Relaxed structures: bilayer 1T-Nb2CS2

The layers stand free in vacuum.

One layer alone (1 C, 2 Nb and 2 S atoms), relaxed in r2SCAN+rVV10:
5
Lattice="3.2792 0 0 -1.6396 2.8398 0 0 0 29.16" pbc="T T F"
S 0 1.893 16.089
Nb 1.64 0.947 17.712
C 0 0 18.902
Nb 0 1.893 20.091
S 1.64 0.947 21.714
